Relaxed structures: F-43m ErNiSb(110) on I-42d CuInS2(110)

3 cells of ErNiSb(110) on 2 of CuInS2(110), with [1-1-2] along [1-10]; the film is strained by +2.5% and +1.5% in the plane and −1.3% along its normal. The learned potential PET-MAD placed the film on the substrate, for up to three pairs of terminations. DFT then relaxed up to 6 Å on each side of the interface, with the rest of the substrate held and the rest of the film rigid, and the same atoms of each slab alone.

The interface (24 Cu, 30 Er, 24 In, 30 Ni, 48 S and 30 Sb atoms), relaxed in r2SCAN+rVV10:
186
Lattice="4.4591 6.3681 0 -9.0945 6.3681 0 0 0 57.6" pbc="T T F"
S 1.046 3.769 6.927
S -1.272 10.137 6.927
S -1.075 0.843 7.051
S -3.393 7.211 7.051
Cu -0.854 2.984 7.727
In -5.427 5.997 7.66
In 1.35 5.997 7.66
Cu -3.172 9.352 7.727
Cu -4.719 3.312 8.909
Cu 2.058 3.312 8.909
S -2.435 3.916 8.996
S -4.753 10.284 8.996
In -9.027 6.399 9.076
In -2.251 6.399 9.076
S -6.765 7.344 9.216
S 0.012 7.344 9.216
S -5.639 4.064 10.902
S 1.138 4.064 10.902
In -1.183 3.179 11.011
Cu -5.688 6.367 11.011
Cu 1.089 6.367 11.011
In -3.501 9.547 11.011
S -3.504 7.072 11.136
S 3.273 7.072 11.136
S -6.908 7.072 12.848
S -0.131 7.072 12.848
Cu 0 0 12.961
In -4.547 3.184 12.961
In 2.229 3.184 12.961
Cu -2.318 6.368 12.961
S -2.231 4.072 13.074
S -4.549 10.441 13.074
S -1.072 0.888 14.791
S -3.39 7.256 14.791
Cu -1.159 3.184 14.904
In -5.706 6.368 14.904
In 1.071 6.368 14.904
Cu -3.477 9.552 14.904
S 1.028 3.888 15.017
S -1.29 10.256 15.017
S -2.36 3.888 16.735
S -4.678 10.256 16.735
In 0 0 16.848
Cu -4.547 3.184 16.848
Cu 2.23 3.184 16.848
In -2.318 6.368 16.848
S -6.778 7.256 16.961
S -0.001 7.257 16.961
S -5.619 4.072 18.678
S 1.157 4.073 18.678
In -1.159 3.184 18.791
Cu -5.706 6.368 18.791
Cu 1.071 6.368 18.791
In -3.477 9.552 18.791
S -3.519 7.072 18.904
S 3.257 7.072 18.904
S -6.908 7.072 20.622
S -0.131 7.072 20.622
Cu 0 0 20.735
In -4.547 3.184 20.735
In 2.23 3.184 20.735
Cu -2.318 6.368 20.735
S -2.231 4.072 20.848
S -4.549 10.441 20.848
S -1.072 0.888 22.565
S -3.39 7.256 22.565
Cu -1.159 3.184 22.678
In -5.706 6.368 22.678
In 1.071 6.368 22.678
Cu -3.477 9.552 22.678
S 1.028 3.888 22.791
S -1.29 10.256 22.791
S -2.4 3.907 24.453
Cu -6.751 9.448 24.488
S -0.1 7.349 24.624
S -4.607 10.184 24.565
In -4.616 12.655 24.586
Cu -4.59 3.283 24.682
In -2.411 6.38 24.696
S -6.787 7.201 24.798
S 1.268 4.038 26.305
Cu 1.06 6.354 26.295
In -1.029 3.172 26.372
S -5.644 4.179 26.49
S 3.26 7.038 26.638
In -3.413 9.473 26.66
S -3.731 7.022 26.753
Cu -5.998 6.47 26.956
S -0.419 7.087 28.01
Cu -8.867 6.354 28.24
S -1.983 3.91 28.463
Cu -2.498 6.159 28.511
In -4.526 3.233 28.569
In 1.209 5.062 28.631
S -4.234 10.526 28.796
S -6.963 7.295 28.912
Er -6.733 4.92 30.533
Er 0.718 2.553 30.576
Er -0.665 7.014 30.687
Sb -3.723 5.968 30.842
Ni -5.906 7.547 30.929
Ni -4.484 3.368 31.009
Ni 1.67 5.272 31.009
Sb 2.244 7.889 30.971
Sb -5.449 10.029 31.079
Ni -3.708 10.68 32.916
Ni -0.609 2.174 32.989
Er -2.861 3.8 33.01
Sb 0.111 4.807 32.969
Ni -2.131 6.421 32.986
Sb -7.417 6.965 32.965
Sb -1.449 9.119 32.975
Er 3.177 5.918 33.102
Er -4.35 7.988 33.063
Sb -2.122 1.663 35.203
Er 0.9 2.712 35.166
Ni -4.399 3.245 35.199
Er -6.65 4.837 35.156
Ni 1.595 5.362 35.207
Sb -3.649 5.879 35.201
Er -0.639 6.96 35.154
Ni -5.946 7.477 35.195
Sb -5.2 10.128 35.191
Ni -0.617 2.178 37.355
Er -2.867 3.773 37.356
Sb 0.118 4.833 37.355
Er 3.138 5.896 37.356
Ni -2.163 6.423 37.355
Sb -7.432 6.955 37.355
Er -4.412 8.018 37.356
Sb -1.428 9.078 37.355
Ni -3.708 10.669 37.355
Sb -2.112 1.649 39.536
Er 0.908 2.712 39.537
Ni -4.392 3.24 39.537
Er -6.641 4.834 39.537
Ni 1.612 5.362 39.537
Sb -3.657 5.894 39.536
Er -0.637 6.957 39.537
Ni -5.937 7.485 39.537
Sb -5.202 10.14 39.536
Ni -0.617 2.178 41.718
Er -2.867 3.773 41.718
Sb 0.118 4.833 41.717
Er 3.138 5.896 41.718
Ni -2.163 6.423 41.718
Sb -7.432 6.955 41.717
Er -4.412 8.018 41.718
Sb -1.428 9.078 41.717
Ni -3.708 10.669 41.718
Sb -2.112 1.649 43.898
Er 0.908 2.712 43.9
Ni -4.392 3.24 43.899
Er -6.641 4.834 43.9
Ni 1.612 5.362 43.899
Sb -3.657 5.894 43.898
Er -0.637 6.957 43.9
Ni -5.937 7.485 43.899
Sb -5.202 10.14 43.898
Ni -0.617 2.178 46.081
Er -2.867 3.773 46.081
Sb 0.118 4.833 46.08
Er 3.138 5.896 46.081
Ni -2.163 6.423 46.081
Sb -7.432 6.955 46.08
Er -4.412 8.018 46.081
Sb -1.428 9.078 46.08
Ni -3.708 10.669 46.081
Sb -2.117 1.646 48.316
Er 0.91 2.714 48.295
Ni -4.367 3.252 48.3
Er -6.64 4.837 48.295
Ni 1.637 5.375 48.3
Sb -3.662 5.891 48.316
Er -0.635 6.96 48.295
Ni -5.913 7.497 48.3
Sb -5.208 10.137 48.316
Ni -0.55 2.203 50.334
Ni -2.095 6.449 50.334
Ni -3.64 10.694 50.334
Er -2.911 3.755 50.519
Er 3.093 5.877 50.519
Er -4.456 8 50.519
Sb 0.056 4.82 50.581
Sb -7.493 6.942 50.581
Sb -1.489 9.065 50.581

The strained slab of F-43m ErNiSb(110) alone (30 Er, 30 Ni and 30 Sb atoms), relaxed in r2SCAN+rVV10:
90
Lattice="4.4591 6.3681 0 -9.0945 6.3681 0 0 0 33.6" pbc="T T F"
Sb -2.199 1.614 6.939
Sb -3.744 5.859 6.939
Sb -5.289 10.105 6.939
Er 0.847 2.685 7.051
Er -6.703 4.808 7.051
Er -0.699 6.931 7.051
Ni -4.42 3.225 7.214
Ni 1.584 5.347 7.214
Ni -5.966 7.47 7.214
Ni -0.607 2.169 9.188
Er -2.915 3.746 9.175
Sb 0.047 4.799 9.177
Er 3.089 5.869 9.175
Ni -2.152 6.415 9.188
Sb -7.502 6.922 9.177
Er -4.46 7.992 9.175
Sb -1.498 9.045 9.177
Ni -3.697 10.66 9.188
Sb -2.158 1.621 11.364
Er 0.862 2.687 11.363
Ni -4.455 3.209 11.371
Er -6.687 4.81 11.363
Ni 1.549 5.332 11.371
Sb -3.704 5.866 11.364
Er -0.683 6.932 11.363
Ni -6 7.455 11.371
Sb -5.249 10.112 11.364
Ni -0.672 2.148 13.54
Er -2.922 3.743 13.54
Sb 0.063 4.803 13.539
Er 3.083 5.866 13.54
Ni -2.218 6.394 13.54
Sb -7.487 6.925 13.539
Er -4.467 7.988 13.54
Sb -1.483 9.048 13.539
Ni -3.763 10.639 13.54
Sb -2.167 1.619 15.72
Er 0.853 2.682 15.721
Ni -4.447 3.209 15.721
Er -6.696 4.804 15.721
Ni 1.557 5.332 15.721
Sb -3.712 5.864 15.72
Er -0.692 6.927 15.721
Ni -5.992 7.455 15.721
Sb -5.257 10.11 15.72
Ni -0.672 2.148 17.902
Er -2.922 3.743 17.902
Sb 0.063 4.803 17.901
Er 3.083 5.866 17.902
Ni -2.218 6.394 17.902
Sb -7.487 6.925 17.901
Er -4.467 7.988 17.902
Sb -1.483 9.048 17.901
Ni -3.763 10.639 17.902
Sb -2.167 1.619 20.083
Er 0.853 2.682 20.084
Ni -4.447 3.209 20.084
Er -6.696 4.804 20.084
Ni 1.557 5.332 20.084
Sb -3.712 5.864 20.083
Er -0.692 6.927 20.084
Ni -5.992 7.455 20.084
Sb -5.257 10.11 20.083
Ni -0.672 2.148 22.265
Er -2.922 3.743 22.265
Sb 0.063 4.803 22.264
Er 3.083 5.866 22.265
Ni -2.218 6.394 22.265
Sb -7.487 6.925 22.264
Er -4.467 7.988 22.265
Sb -1.483 9.048 22.264
Ni -3.763 10.639 22.265
Sb -2.172 1.616 24.501
Er 0.855 2.684 24.479
Ni -4.422 3.222 24.484
Er -6.695 4.807 24.479
Ni 1.582 5.345 24.484
Sb -3.717 5.862 24.501
Er -0.69 6.93 24.479
Ni -5.968 7.467 24.484
Sb -5.263 10.107 24.501
Ni -0.605 2.173 26.519
Ni -2.15 6.419 26.519
Ni -3.695 10.664 26.519
Er -2.966 3.724 26.703
Er 3.038 5.847 26.703
Er -4.511 7.97 26.703
Sb 0.001 4.79 26.765
Sb -7.548 6.912 26.765
Sb -1.544 9.035 26.765
